Relaxed surfaces of FeSc (I4/mcm)

Miller indices refer to the conventional cell with roughly a = 6.3 Å, c = 12.1 Å. A slab's termination, or an adsorbate's site, needn't be the most stable one. Unless it was free, the lattice is the bulk crystal's, which may come from another functional.

A (001) slab (16 Fe and 16 Sc atoms, net moment 16.8 μB), relaxed in PBEsol with the first 16 atoms held:
32
Lattice="6.1099 0 0 0 6.1099 0 0 0 27.0369" pbc="T T F"
Fe 0 0 10.846
Fe 3.803 0.748 10.846
Fe 0.748 2.307 10.846
Fe 3.055 3.055 10.846
Fe 5.362 3.803 10.846
Fe 2.307 5.362 10.846
Sc 1.948 1.107 12.795
Sc 5.003 1.948 12.795
Sc 1.107 4.162 12.795
Sc 4.162 5.003 12.795
Fe 0 0 14.241
Fe 3.055 3.055 14.241
Sc 4.162 1.107 15.687
Sc 1.107 1.948 15.687
Sc 5.003 4.162 15.687
Sc 1.948 5.003 15.687
Fe 0 0 7.396
Fe 3.055 3.055 7.396
Sc 1.929 1.126 8.918
Sc 4.983 1.929 8.918
Sc 1.126 4.181 8.918
Sc 4.181 4.983 8.918
Fe 0 0 17.619
Fe 3.055 3.055 17.619
Fe 2.294 0.761 17.696
Fe 5.349 2.294 17.696
Fe 0.761 3.816 17.696
Fe 3.816 5.349 17.696
Sc 4.185 1.13 19.445
Sc 1.13 1.925 19.445
Sc 4.98 4.185 19.445
Sc 1.925 4.98 19.445
